Relaxed structures from a DFT study of interstitial C near the interface of SiO2 on 4H-SiC(11-20)

They can include metastable forms and reference structures, such as a clean host or a free molecule. Learned potentials proposed many of the starting structures, and made any amorphous part.

A periodic cell (C161H8O114Si212, charge +1, net moment 1 μB), relaxed in HSE06:
495
Lattice="10.6618 10.0772 0 -10.6618 10.0772 0 0.455 0.5969 26.1351" pbc="T T T"
C -2.56 12.192 0.547
C 8.105 12.193 0.544
C -4.251 9.523 0.636
C 6.418 9.521 0.626
Si -7.856 10.231 0.635
Si 2.8 10.229 0.635
C -7.829 12.155 0.592
C 2.826 12.152 0.594
Si 4.575 5.193 0.749
C -6.113 7.077 0.67
C 4.556 7.078 0.691
Si -4.322 7.622 0.677
Si 6.346 7.622 0.684
Si -2.548 10.289 0.74
Si 8.117 10.289 0.736
Si 4.569 15.267 0.738
Si 1.027 2.633 0.77
C 0.935 4.53 0.79
C -4.329 4.595 0.836
Si -0.74 5.351 0.802
C -0.608 7.219 0.76
C -9.576 9.516 0.771
C 1.079 9.511 0.76
Si 1.023 12.71 0.775
Si -4.332 12.806 0.789
Si 6.33 12.803 0.783
C 0.934 14.606 0.791
C -4.325 14.675 0.844
Si -0.739 15.431 0.805
C -0.608 17.301 0.763
Si 1.179 7.668 0.902
Si 1.178 17.748 0.909
Si -1.641 2.727 2.146
Si -1.642 12.804 2.149
Si 0.128 0.17 2.235
C -3.39 7.106 2.232
C 7.274 7.107 2.24
Si -1.614 7.769 2.245
C -6.986 9.614 2.206
C 3.673 9.614 2.209
C -1.646 9.655 2.246
C 9.017 9.657 2.245
Si -5.213 10.223 2.178
Si 0.126 10.245 2.232
Si 5.447 10.223 2.171
Si -6.963 12.742 2.194
Si 3.696 12.741 2.192
C 0.12 2.054 2.263
C 3.685 4.549 2.259
C -1.636 4.617 2.28
Si -3.413 5.222 2.32
Si 1.912 5.158 2.297
Si -6.942 7.711 2.258
Si 3.72 7.712 2.27
C -5.201 12.111 2.272
C 0.118 12.129 2.268
C 5.459 12.11 2.268
C 3.683 14.624 2.253
C -1.634 14.695 2.284
Si 1.911 15.234 2.298
Si -3.409 15.301 2.327
Si -1.613 17.848 2.25
C 1.987 7.028 2.384
C 1.986 17.104 2.387
C -4.305 9.612 3.736
C 6.355 9.612 3.734
C -7.87 12.133 3.745
C 2.791 12.131 3.746
C -2.53 12.162 3.729
C 8.131 12.161 3.725
Si 1.012 2.676 3.793
C -4.315 4.567 3.82
C 1.016 4.557 3.823
Si -0.751 5.209 3.81
Si 4.579 5.196 3.794
C -6.049 7.094 3.78
C -0.745 7.11 3.79
C 4.614 7.096 3.793
Si -4.283 7.728 3.769
Si 1.036 7.715 3.827
Si 6.38 7.729 3.777
C -9.634 9.605 3.771
C 1.027 9.605 3.771
Si -7.863 10.241 3.752
Si 2.799 10.24 3.757
Si -2.536 10.269 3.768
Si 8.125 10.269 3.766
Si -4.311 12.756 3.79
Si 1.011 12.752 3.797
Si 6.349 12.754 3.786
C -4.313 14.646 3.827
C 1.015 14.633 3.826
Si -0.751 15.287 3.816
Si 4.576 15.272 3.787
C -0.745 17.187 3.795
Si 1.036 17.792 3.83
Si 0.13 0.162 5.307
C 0.124 2.052 5.322
Si -1.648 2.687 5.288
C -1.646 4.573 5.33
C 3.687 4.569 5.326
Si -3.421 5.202 5.335
Si 1.914 5.197 5.336
C -3.408 7.098 5.311
C 1.924 7.092 5.349
C 7.253 7.099 5.322
Si -6.964 7.718 5.307
Si -1.639 7.729 5.314
Si 3.7 7.718 5.32
C -6.974 9.607 5.294
C -1.648 9.619 5.305
C 3.687 9.607 5.303
C 9.011 9.619 5.304
Si -5.2 10.24 5.286
Si 0.131 10.24 5.309
Si 5.461 10.238 5.288
C -5.201 12.132 5.32
C 0.125 12.129 5.328
C 5.459 12.13 5.317
Si -6.978 12.756 5.292
Si -1.647 12.766 5.294
Si 3.682 12.754 5.293
C 3.684 14.643 5.32
C -1.645 14.652 5.338
Si -3.419 15.281 5.343
Si 1.912 15.274 5.34
Si -1.639 17.806 5.321
C 1.922 17.169 5.351
C -6.078 7.093 6.838
C -0.747 7.098 6.846
Si -4.306 7.721 6.835
C -9.643 9.607 6.845
C -4.311 9.61 6.83
C 6.348 9.609 6.836
Si -7.866 10.238 6.831
Si -2.537 10.245 6.837
Si 2.796 10.237 6.842
Si 8.123 10.242 6.837
C -7.869 12.133 6.831
C -2.538 12.138 6.838
C 2.791 12.13 6.835
C 8.12 12.134 6.831
Si 6.344 12.756 6.85
Si 4.576 15.275 6.849
Si 1.015 2.677 6.851
C -4.313 4.567 6.862
C 1.02 4.566 6.864
Si -0.754 5.202 6.851
Si 4.58 5.2 6.858
C 4.585 7.095 6.861
Si 1.028 7.721 6.858
Si 6.358 7.721 6.85
C 1.02 9.608 6.852
Si -4.314 12.759 6.854
Si 1.015 12.756 6.859
C -4.31 14.647 6.872
C 1.02 14.643 6.871
Si -0.753 15.28 6.861
C -0.75 17.176 6.856
Si 1.026 17.796 6.865
C 0.12 2.052 8.389
Si -1.655 2.678 8.37
C -1.648 4.566 8.377
C 3.689 4.569 8.394
Si -3.421 5.2 8.383
Si 1.913 5.195 8.386
C -3.415 7.095 8.369
C 1.92 7.092 8.385
C 7.245 7.097 8.391
Si -6.972 7.716 8.364
Si -1.644 7.722 8.366
Si 3.694 7.717 8.392
C -6.978 9.606 8.369
C -1.649 9.612 8.377
C 3.682 9.604 8.39
C 9.01 9.608 8.374
Si -5.204 10.241 8.368
Si 0.126 10.244 8.384
Si 5.456 10.237 8.376
C -5.206 12.135 8.391
C 0.124 12.135 8.403
C 5.452 12.13 8.388
Si -6.982 12.756 8.368
Si -1.651 12.762 8.379
Si 3.677 12.753 8.371
C -1.643 14.648 8.392
C 3.685 14.64 8.385
Si -3.418 15.279 8.397
Si 1.913 15.275 8.396
C 1.917 17.169 8.392
Si -1.641 17.797 8.385
Si 0.126 20.314 8.377
Si 1.006 2.668 9.924
C -4.311 4.564 9.919
C 1.019 4.558 9.915
Si -0.755 5.194 9.896
Si 4.583 5.199 9.928
C -6.077 7.087 9.883
C -0.748 7.093 9.896
C 4.582 7.093 9.943
Si -4.312 7.721 9.89
Si 1.021 7.721 9.889
Si 6.359 7.721 9.922
C -9.645 9.605 9.913
C -4.316 9.612 9.907
C 1.012 9.611 9.931
C 6.339 9.608 9.92
Si -7.869 10.232 9.904
Si -2.542 10.245 9.906
Si 2.79 10.234 9.926
Si 8.118 10.234 9.903
C -7.877 12.129 9.895
C -2.545 12.138 9.919
C 2.785 12.125 9.906
C 8.108 12.126 9.906
Si -4.32 12.759 9.93
Si 1.013 12.76 9.941
Si 6.337 12.754 9.924
C -4.305 14.648 9.936
C 1.028 14.646 9.938
Si -0.747 15.277 9.916
Si 4.579 15.271 9.912
C -0.743 17.171 9.916
Si 1.033 17.794 9.919
Si -1.67 2.668 11.434
C -1.646 4.555 11.418
Si -3.417 5.199 11.437
Si 1.916 5.176 11.437
C -3.409 7.095 11.412
C 1.911 7.082 11.419
Si -6.952 7.705 11.411
Si -1.662 7.727 11.401
C -6.975 9.592 11.438
C -1.655 9.616 11.445
C 9.005 9.604 11.435
Si -5.214 10.245 11.442
Si -6.994 12.748 11.423
Si 3.667 12.75 11.432
C 1.938 17.174 11.445
Si -1.614 17.799 11.45
Si 0.118 20.303 11.443
C 0.092 2.035 11.466
C 3.693 4.566 11.467
C 7.266 7.097 11.456
Si 3.689 7.711 11.476
C 3.677 9.595 11.484
Si 5.446 10.248 11.454
Si 0.119 10.26 11.463
C -5.218 12.14 11.474
C 5.442 12.138 11.476
C 0.112 12.153 11.504
Si -1.662 12.763 11.454
C -1.63 14.65 11.452
C 3.697 14.632 11.454
Si -3.409 15.277 11.463
Si 1.933 15.284 11.464
Si 0.909 7.741 12.83
Si -0.746 5.188 12.92
C -6.007 7.036 12.884
C -0.796 7.078 12.931
Si -4.277 7.734 12.938
C -7.93 12.084 12.89
C 2.734 12.106 12.922
Si 0.992 2.64 12.999
C 1.028 4.507 12.955
C -4.279 4.575 13.001
Si 4.591 5.157 13.02
C 4.612 7.063 13.019
Si 6.396 7.744 12.974
C -4.344 9.622 12.975
C 1.003 9.598 13.024
C 6.321 9.632 12.984
Si -7.889 10.207 12.965
Si -2.568 10.222 12.982
Si 2.782 10.23 13.018
Si 8.103 10.219 12.964
C -2.579 12.121 12.988
C 8.083 12.116 12.978
Si -4.332 12.76 13.025
Si 1.018 12.813 13.042
Si 6.335 12.775 13.018
C -4.288 14.653 13.019
C 1.087 14.702 13.037
Si 4.602 15.241 12.987
Si -0.708 15.304 12.958
C -0.691 17.182 12.979
Si 1.087 17.812 12.992
C 1.005 19.685 12.983
C 1.815 6.896 14.212
Si -1.683 2.717 14.424
C -1.628 4.6 14.45
Si -6.795 7.678 14.385
C 9.009 9.548 14.438
Si -7.081 12.606 14.412
Si 3.575 12.708 14.43
Si -1.693 12.826 14.429
Si 1.966 5.053 14.456
Si -3.375 5.305 14.478
C -3.396 7.165 14.493
C 7.301 7.171 14.508
Si -1.641 7.691 14.497
C -6.94 9.519 14.47
C -1.641 9.546 14.471
Si 0.035 10.275 14.498
C -5.29 12.097 14.549
C 0.049 12.159 14.549
C -1.628 14.699 14.471
Si -3.374 15.384 14.497
C 2.083 17.288 14.519
Si -1.598 17.772 14.498
Si 0.049 20.281 14.485
C 0.057 2.018 14.562
C 3.728 4.436 14.569
Si 4.065 7.771 14.617
C 3.776 9.619 14.581
Si -5.207 10.206 14.559
Si 5.534 10.278 14.574
C 5.368 12.156 14.559
C 3.738 14.6 14.57
Si 2.001 15.412 14.584
C 2.308 7.618 15.161
H 8.532 9.931 15.346
H -2.154 9.908 15.37
H -7.774 12.112 15.617
H 2.872 12.265 15.642
O 0.985 5.037 15.745
O -5.895 7.27 15.722
O -4.22 5.032 15.847
O -0.905 6.92 15.79
O -7.594 9.479 15.777
O -4.451 9.468 15.815
O 6.328 9.545 15.817
O -5.179 12.736 15.85
O 5.495 12.804 15.848
O -4.254 15.075 15.835
O 0.976 15.142 15.812
O -0.928 17.003 15.826
O 0.573 19.546 15.84
O 0.354 2.436 15.94
Si -0.627 5.306 15.861
O 4.943 7.36 15.919
O 0.637 9.817 15.947
O 3.264 9.902 15.93
O 0.342 12.555 15.929
Si -0.629 15.394 15.902
Si 1.794 18.489 15.949
Si -4.363 7.826 15.974
Si 6.486 7.912 16.023
O -2.191 12.417 15.955
O 8.475 12.417 15.953
Si -5.673 14.312 15.987
Si 4.996 14.388 15.979
Si 1.95 8.989 16.295
Si -0.946 2.809 16.917
Si -0.953 12.89 16.921
O -1.015 4.433 17.175
O -1.047 14.506 17.203
O 1.665 17.711 17.345
O 4.351 4.572 17.41
O -3.725 7.529 17.439
O 7.16 7.591 17.45
O 4.366 14.707 17.413
O 1.733 8.11 17.593
O -0.937 2.096 18.327
O -0.907 12.14 18.318
Si -3.508 8.157 18.936
Si 1.757 17.894 18.945
Si 7.273 8.185 18.967
O -2.051 8.887 19.003
O 8.662 9.011 19.049
Si -6.135 14.394 18.991
Si 4.546 14.388 18.98
Si 1.726 8.021 19.202
O -7.33 8.071 19.191
O 5.896 9.015 19.165
O -4.805 9.105 19.17
O -6.517 12.879 19.312
O 3.88 12.978 19.295
O 6.113 14.341 19.334
O -4.602 14.601 19.429
O 0.679 19.027 19.373
O 3.304 8.139 19.512
O 0.615 9.12 19.597
O -6.988 10.454 19.684
O 3.895 10.528 19.655
O 3.584 5.314 19.8
O 1.427 16.567 19.818
Si -1.284 2.173 19.903
O 1.346 6.63 19.93
Si -6.259 9.055 19.876
Si -1.364 12.271 19.865
O 3.801 15.479 19.88
Si 4.508 9.098 19.977
O -2.902 12.705 19.968
Si -0.913 9.304 20.101
O 7.819 12.546 20.141
Si -0.747 19.372 20.053
O 1.782 2.174 20.232
O -3.494 7.107 20.154
O 7.334 7.128 20.169
Si -7.316 11.881 20.271
Si 3.315 11.862 20.281
O 1.709 11.99 20.297
O -1.165 10.828 20.517
O 9.823 10.834 20.493
Si 6.894 13.766 20.631
Si -3.786 13.87 20.624
O -0.459 3.307 20.692
O -0.465 13.319 20.691
Si 2.438 5.799 20.817
Si 2.493 15.794 20.772
Si 1.01 3.094 21.313
O -2.934 4.886 21.297
Si 1.002 13.054 21.294
O 1.806 14.453 21.329
O -2.877 14.977 21.345
O -6.078 8.649 21.426
O -0.873 18.569 21.434
O 1.7 4.541 21.482
O -1.023 8.472 21.457
O 4.744 8.746 21.53
Si -3.507 6.359 21.59
Si -3.407 16.468 21.605
O -4.784 13.322 21.744
O 5.846 13.304 21.742
O -6.92 11.933 21.829
O 3.728 11.915 21.836
O 3.109 6.68 21.999
O 3.008 16.689 22.023
O -5.021 6.36 22.167
O 5.728 6.407 22.152
Si -6.266 7.369 22.394
Si 4.492 7.414 22.42
Si -5.626 12.337 22.684
Si 5.026 12.311 22.692
O 1.019 2.369 22.768
O -2.58 6.987 22.753
O 0.996 12.417 22.788
O -2.475 17.106 22.752
Si -1.629 18.472 22.849
Si -1.731 8.349 22.888
O -4.765 11.037 23.031
O 5.916 11.027 23.026
O -2.734 9.555 23.221
O 8.005 9.593 23.162
O -6.271 7.885 23.92
O 4.451 7.868 23.96
O -0.561 8.267 24.006
Si -3.488 10.759 23.976
Si 7.208 10.752 23.956
O -2.575 12.1 23.97
O 8.1 12.105 23.966
O -6.088 13.054 24.041
O -0.495 18.38 23.998
O -0.614 3.783 24.081
O 4.563 13.022 24.051
O -0.623 13.857 24.084
Si 0.869 3.154 24.172
Si 0.857 13.223 24.178
O 2.237 4.032 24.367
O 2.229 14.098 24.358
O -3.065 4.554 24.467
O -3.067 14.636 24.472
Si -2.005 3.308 24.781
Si -2.014 13.382 24.782
Si 3.652 3.683 25.142
Si 3.643 13.751 25.139
Si -6.707 8.345 25.393
Si 3.973 8.343 25.414
Si -0.365 8.976 25.436
O -4.194 10.505 25.436
O 6.491 10.475 25.411
Si -0.349 19.064 25.441
Si -2.895 5.788 25.531
O -3.216 7.408 25.489
O 7.446 7.409 25.493
O -6.793 9.981 25.499
O 3.879 9.98 25.506
Si -2.892 15.868 25.538
O 0.777 2.452 25.634
O 4.316 5.109 25.568
O 0.965 9.945 25.554
O -1.514 10.11 25.561
O 9.153 10.112 25.556
O 0.769 12.527 25.642
O 4.311 15.177 25.559
O 0.973 20.037 25.568
O -1.287 5.647 25.707
O 2.481 7.742 25.723
O -1.284 15.728 25.71
O 2.469 17.819 25.725
H -4.651 12.977 25.758
H 6.015 12.962 25.754
H 1.913 5.529 26.055
H 1.912 15.605 26.057

A periodic cell (C161H8O114Si212), relaxed in HSE06:
495
Lattice="10.6618 10.0772 0 -10.6618 10.0772 0 0.455 0.5969 26.1351" pbc="T T T"
C -2.56 12.189 0.544
C 8.103 12.19 0.544
C -4.249 9.518 0.625
C 6.414 9.519 0.621
Si -7.863 10.226 0.632
Si 2.799 10.225 0.631
C -7.836 12.149 0.594
C 2.826 12.149 0.594
Si 4.571 5.185 0.738
C -6.113 7.073 0.672
C 4.548 7.073 0.67
Si -4.321 7.618 0.677
Si 6.341 7.619 0.677
Si -2.547 10.285 0.732
Si 8.116 10.286 0.731
Si 4.57 15.263 0.739
Si 1.022 2.631 0.773
C 0.933 4.527 0.792
C -4.327 4.594 0.84
Si -0.741 5.35 0.806
C -0.613 7.218 0.756
C -9.585 9.511 0.76
C 1.076 9.51 0.759
Si 1.024 12.709 0.778
Si -4.332 12.801 0.786
Si 6.33 12.801 0.785
C 0.934 14.605 0.793
C -4.327 14.671 0.839
Si -0.741 15.427 0.804
C -0.613 17.296 0.757
Si 1.172 7.667 0.905
Si 1.173 17.744 0.906
Si -1.641 2.726 2.15
Si -1.642 12.803 2.149
Si 0.125 0.168 2.232
C -3.39 7.105 2.234
C 7.271 7.106 2.233
Si -1.615 7.769 2.247
C -6.989 9.613 2.204
C 3.673 9.613 2.202
C -1.647 9.655 2.242
C 9.014 9.656 2.241
Si -5.214 10.222 2.171
Si 0.126 10.245 2.232
Si 5.447 10.223 2.169
Si -6.966 12.741 2.193
Si 3.697 12.74 2.193
Si -1.616 17.846 2.246
C 0.119 2.052 2.267
C 3.683 4.547 2.253
C -1.635 4.617 2.285
Si -3.411 5.222 2.325
Si 1.911 5.157 2.299
Si -6.943 7.709 2.26
Si 3.718 7.709 2.258
C -5.202 12.11 2.269
C 0.119 12.129 2.269
C 5.461 12.11 2.269
C 3.684 14.624 2.254
C -1.635 14.694 2.283
Si 1.912 15.235 2.3
Si -3.412 15.299 2.324
C 1.984 7.028 2.385
C 1.985 17.106 2.385
C -4.305 9.614 3.732
C 6.356 9.614 3.73
C -7.869 12.133 3.745
C 2.793 12.133 3.746
C -2.529 12.163 3.728
C 8.133 12.163 3.729
Si 1.012 2.677 3.799
C -4.312 4.569 3.825
C 1.017 4.558 3.828
Si -0.75 5.211 3.818
Si 4.578 5.197 3.79
C -6.047 7.096 3.782
C -0.744 7.112 3.793
C 4.614 7.096 3.781
Si -4.281 7.73 3.774
Si 1.037 7.717 3.832
Si 6.38 7.73 3.773
C -9.634 9.607 3.769
C 1.028 9.606 3.769
Si -7.862 10.242 3.753
Si 2.8 10.241 3.753
Si -2.535 10.27 3.767
Si 8.126 10.271 3.767
Si -4.311 12.756 3.79
Si 1.013 12.754 3.8
Si 6.351 12.757 3.791
C -4.313 14.646 3.824
C 1.017 14.635 3.827
Si -0.75 15.288 3.816
Si 4.579 15.274 3.791
C -0.745 17.189 3.791
Si 1.037 17.794 3.832
Si 0.133 0.166 5.31
C 0.128 2.057 5.329
Si -1.644 2.692 5.297
C -1.642 4.578 5.341
C 3.688 4.571 5.323
Si -3.417 5.206 5.344
Si 1.915 5.201 5.345
C -3.405 7.103 5.316
C 7.256 7.103 5.314
Si -6.96 7.722 5.312
Si -1.635 7.732 5.323
Si 3.701 7.722 5.312
C -6.972 9.611 5.295
C -1.647 9.623 5.304
C 3.69 9.611 5.294
C 9.014 9.623 5.303
Si -5.198 10.242 5.288
Si 0.134 10.243 5.311
Si 5.464 10.243 5.287
C -5.199 12.134 5.319
C 0.128 12.133 5.329
C 5.464 12.135 5.321
Si -6.977 12.758 5.295
Si -1.645 12.768 5.295
Si 3.686 12.758 5.295
C 3.689 14.648 5.324
C -1.642 14.655 5.337
Si -3.418 15.284 5.342
Si 1.916 15.278 5.343
Si -1.636 17.81 5.321
C 1.925 7.096 5.354
C 1.926 17.174 5.353
C -6.072 7.099 6.843
C 4.588 7.099 6.844
Si -4.299 7.726 6.846
Si 6.362 7.727 6.844
C -9.639 9.615 6.849
C -4.308 9.615 6.832
C 1.023 9.614 6.85
C 6.353 9.615 6.831
Si -7.862 10.243 6.836
Si -2.533 10.249 6.84
Si 2.8 10.244 6.836
Si 8.128 10.25 6.84
C -7.866 12.137 6.834
C -2.535 12.142 6.837
C 2.796 12.138 6.834
C 8.127 12.143 6.84
Si 1.019 2.685 6.864
C -4.305 4.575 6.873
C 1.025 4.573 6.877
Si -0.749 5.209 6.869
Si 4.581 5.204 6.856
C -0.744 7.105 6.858
Si 1.032 7.726 6.873
Si -4.312 12.763 6.855
Si 1.019 12.762 6.863
Si 6.351 12.763 6.857
C -4.307 14.652 6.869
C 1.025 14.65 6.874
Si -0.748 15.286 6.863
Si 4.583 15.282 6.857
C -0.744 17.182 6.854
Si 1.032 17.803 6.87
C 0.127 2.065 8.405
Si -1.647 2.69 8.385
C -1.637 4.579 8.4
C 3.691 4.573 8.391
Si -3.411 5.209 8.401
Si 1.917 5.206 8.408
C -3.406 7.103 8.383
C 1.923 7.102 8.402
C 7.254 7.104 8.379
Si -6.962 7.724 8.374
Si -1.633 7.729 8.389
Si 3.698 7.724 8.375
C -6.975 9.613 8.373
C -1.645 9.618 8.376
C 3.687 9.613 8.373
C 9.016 9.619 8.376
Si -5.2 10.245 8.373
Si 0.131 10.249 8.386
Si 5.462 10.246 8.373
C -5.203 12.139 8.391
C 0.128 12.142 8.403
C 5.461 12.14 8.393
Si -6.98 12.762 8.373
Si -1.647 12.767 8.381
Si 3.684 12.762 8.373
C -1.638 14.655 8.39
C 3.695 14.651 8.391
Si -3.413 15.286 8.395
Si 1.92 15.284 8.403
C 1.925 17.179 8.397
Si -1.634 17.807 8.384
Si 0.13 20.326 8.386
Si 1.015 2.689 9.949
C -4.296 4.577 9.939
C 1.031 4.577 9.947
Si -0.742 5.21 9.932
Si 4.586 5.204 9.924
C -6.064 7.098 9.897
C -0.736 7.105 9.923
C 4.595 7.098 9.898
Si -4.291 7.728 9.915
Si 1.035 7.73 9.933
Si 6.369 7.729 9.91
C -9.646 9.621 9.922
C -4.313 9.618 9.912
C 1.016 9.622 9.925
C 6.349 9.619 9.91
Si -7.869 10.243 9.91
Si -2.537 10.248 9.909
Si 2.793 10.243 9.91
Si 8.125 10.248 9.91
C -7.874 12.135 9.899
C -2.541 12.143 9.916
C 2.79 12.136 9.899
C 8.123 12.144 9.922
Si -4.317 12.765 9.931
Si 1.016 12.767 9.945
Si 6.347 12.766 9.935
C -4.3 14.654 9.931
C 1.034 14.654 9.939
Si -0.74 15.288 9.916
Si 4.591 15.282 9.925
C -0.734 17.182 9.913
Si 1.037 17.807 9.926
C -3.376 7.107 11.445
C 7.283 7.106 11.435
Si -6.952 7.714 11.422
Si 3.706 7.714 11.424
C -6.982 9.604 11.446
C -1.653 9.626 11.443
C 3.681 9.604 11.444
C 9.011 9.621 11.44
Si -5.22 10.253 11.444
Si 5.445 10.253 11.444
Si -6.993 12.758 11.427
Si -1.657 12.777 11.449
Si 3.672 12.759 11.428
C -1.624 14.662 11.444
Si -1.607 17.812 11.449
C 0.113 2.08 11.509
Si -1.656 2.692 11.461
C -1.621 4.582 11.472
C 3.697 4.563 11.458
Si -3.398 5.21 11.471
Si 1.931 5.211 11.48
C 1.932 7.105 11.463
Si -1.607 7.737 11.459
Si 0.122 10.262 11.463
C -5.218 12.146 11.471
C 5.448 12.146 11.476
C 0.112 12.161 11.504
C 3.704 14.641 11.459
Si -3.401 15.288 11.457
Si 1.937 15.288 11.47
C 1.936 17.18 11.451
Si 0.123 20.334 11.461
C -6.006 7.039 12.892
C 4.65 7.037 12.893
Si 6.386 7.74 12.945
C -7.925 12.112 12.904
C 2.737 12.115 12.904
C -4.271 4.575 13.027
Si -0.708 5.228 12.998
Si 4.602 5.162 12.998
C -0.703 7.115 13.008
Si -4.274 7.745 12.954
Si 1.078 7.746 13.014
C -4.357 9.636 12.975
C 1.003 9.624 12.993
C 6.309 9.63 12.972
Si -7.896 10.232 12.977
Si 2.77 10.236 12.973
Si 8.085 10.222 12.968
Si -2.586 10.259 12.958
C -2.581 12.147 12.974
C 8.085 12.118 12.984
Si -4.333 12.775 13.023
Si 6.334 12.766 13.031
C -4.282 14.655 13.009
C 1.086 14.704 13.039
Si 4.606 15.239 13.002
Si -0.708 15.31 12.957
C -0.703 17.19 12.989
Si 1.079 17.816 12.998
C 1.004 19.688 12.986
Si 1.021 2.72 13.059
C 1.085 4.622 13.057
Si 1.021 12.809 13.051
Si -1.683 2.7 14.437
Si -6.803 7.689 14.385
Si 3.863 7.684 14.391
C 8.986 9.548 14.443
C -1.683 9.63 14.429
Si -7.088 12.677 14.423
Si 3.573 12.677 14.424
Si -1.682 12.817 14.426
C -1.616 4.584 14.514
Si -3.365 5.306 14.513
C -3.4 7.173 14.514
C 2.072 7.209 14.548
C 7.261 7.163 14.492
Si -1.65 7.789 14.491
C -6.95 9.53 14.475
C 3.726 9.53 14.462
Si 0.041 10.242 14.483
C -5.301 12.127 14.549
C -1.624 14.695 14.464
Si -3.376 15.382 14.487
C 2.08 17.286 14.521
Si -1.64 17.774 14.51
Si 0.034 20.274 14.475
C 0.064 2.008 14.571
C 3.736 4.501 14.58
Si 2.006 5.318 14.602
Si -5.221 10.232 14.559
Si 5.455 10.226 14.558
C 0.067 12.134 14.577
C 5.36 12.124 14.555
C 3.729 14.579 14.579
Si 1.997 15.408 14.586
H 8.499 9.927 15.347
H -2.166 9.991 15.343
H -7.778 12.168 15.623
H 2.881 12.17 15.625
O -5.909 7.28 15.724
O 4.763 7.278 15.727
O 1.009 4.972 15.84
O -7.609 9.484 15.781
O -4.468 9.489 15.815
O 0.582 9.486 15.822
O 3.086 9.516 15.775
O 6.205 9.473 15.814
O -5.178 12.769 15.847
O 5.488 12.778 15.846
O -4.227 15.089 15.85
O 0.963 15.143 15.81
O -0.961 17.002 15.834
O 0.555 19.533 15.832
O -4.232 5.022 15.866
O 8.462 12.318 15.943
O -2.199 12.425 15.95
Si -0.642 15.396 15.897
Si 1.783 18.487 15.949
O 0.346 2.329 15.977
Si -0.606 5.129 16.008
Si -4.384 7.848 15.981
Si 6.299 7.83 15.964
Si 1.821 8.455 15.957
O 0.341 12.524 15.965
Si -5.665 14.354 15.982
Si 4.99 14.361 15.98
C -1.013 6.979 16.143
Si -0.968 12.893 16.926
Si -0.968 2.616 16.952
O -1.004 7.563 17.199
O -1.055 14.511 17.2
O -1.004 4.212 17.287
O 1.649 17.708 17.346
O 4.365 4.583 17.421
O 6.942 7.507 17.423
O 1.742 7.69 17.358
O 4.349 14.676 17.413
O -3.788 7.551 17.459
O -1.004 1.859 18.342
O -0.958 12.163 18.33
Si 7.146 8.12 18.923
Si -3.563 8.184 18.95
Si 1.683 7.845 18.962
O 8.577 8.888 19.005
Si -6.127 14.346 18.989
Si 4.535 14.367 18.979
Si 1.694 17.865 18.95
O -2.181 9.011 19.088
O 5.822 9.025 19.148
O -7.399 8.031 19.245
O -4.884 9.092 19.178
O 3.246 8.075 19.319
O 0.559 8.951 19.333
O -6.586 12.847 19.288
O 3.947 12.923 19.297
O 6.099 14.381 19.348
O -4.578 14.465 19.401
O 0.587 18.977 19.362
O 3.755 10.469 19.628
O -7.062 10.42 19.666
O 1.342 6.509 19.817
O 1.374 16.533 19.824
O 3.643 5.271 19.858
Si -6.324 9.033 19.89
Si 4.392 9.041 19.891
Si 9.3 12.137 19.91
Si -1.335 12.237 19.896
O 3.746 15.433 19.871
Si -0.875 9.268 20.025
Si -0.856 19.272 20.035
O -3.515 7.098 20.137
O 7.19 7.08 20.148
O 7.759 12.53 20.119
O -2.886 12.593 20.101
O 1.731 2.099 20.24
Si -7.36 11.847 20.262
Si 3.298 11.837 20.265
O 1.704 12.045 20.281
O 9.665 10.715 20.542
O -0.964 10.803 20.489
Si 6.875 13.773 20.631
O -0.515 3.193 20.678
O -0.477 13.33 20.715
Si -3.789 13.801 20.65
Si 2.405 5.739 20.774
Si 2.462 15.786 20.778
Si 0.959 3.035 21.301
O -2.939 4.882 21.304
Si 0.992 13.065 21.311
O 1.648 4.483 21.432
O -0.935 8.46 21.413
O -6.115 8.66 21.445
O 4.605 8.681 21.45
O 1.778 14.468 21.387
O -2.928 14.961 21.351
O -0.952 18.45 21.412
Si -3.505 6.364 21.575
Si -3.505 16.441 21.596
O 5.829 13.313 21.75
O -6.936 11.886 21.816
O 3.729 11.879 21.817
O -4.823 13.304 21.761
O 3.004 6.642 21.983
O 3.004 16.685 22.016
O 5.631 6.366 22.148
O -5.016 6.374 22.168
Si -6.274 7.365 22.397
Si 4.392 7.379 22.385
O -2.556 7.014 22.709
Si -5.65 12.294 22.683
Si 5.013 12.298 22.679
O 0.991 2.342 22.774
Si -1.682 8.363 22.831
O 0.999 12.403 22.797
O -2.594 17.098 22.755
Si -1.688 18.428 22.842
O -4.764 11.007 23.021
O 5.91 11.018 23.017
O -2.682 9.577 23.167
O 7.996 9.59 23.155
O -6.276 7.87 23.927
O 4.383 7.869 23.921
Si 7.2 10.748 23.949
O -0.545 8.273 23.987
Si -3.472 10.742 23.953
O -2.582 12.099 23.965
O 8.09 12.104 23.965
O -6.116 12.997 24.047
O 4.544 13.001 24.043
O -0.542 18.349 23.989
O -0.62 3.78 24.081
O -0.623 13.85 24.083
Si 0.86 3.143 24.17
Si 0.857 13.216 24.182
O 2.23 4.018 24.358
O 2.224 14.097 24.365
O -3.067 4.556 24.467
O -3.068 14.631 24.47
Si -2.011 3.305 24.78
Si -2.017 13.377 24.779
Si 3.643 3.664 25.138
Si 3.642 13.743 25.138
Si -6.708 8.339 25.396
Si 3.954 8.338 25.392
Si -0.364 8.972 25.424
O -4.183 10.474 25.412
O 6.485 10.472 25.406
Si -0.363 19.049 25.426
Si -2.894 5.787 25.535
O -3.216 7.405 25.488
O 7.447 7.406 25.491
O -6.794 9.975 25.499
O 3.869 9.975 25.497
Si -2.893 15.864 25.534
O 0.77 2.449 25.636
O 4.318 5.089 25.557
O 0.963 9.945 25.553
O -1.515 10.106 25.551
O 9.148 10.106 25.55
O 0.767 12.525 25.648
O 4.317 15.167 25.558
O 0.964 20.023 25.553
O -1.287 5.642 25.711
O 2.468 7.736 25.725
O -1.285 15.721 25.708
O 2.468 17.813 25.726
H -4.648 12.964 25.755
H 6.014 12.964 25.754
H 1.912 5.525 26.057
H 1.913 15.602 26.058
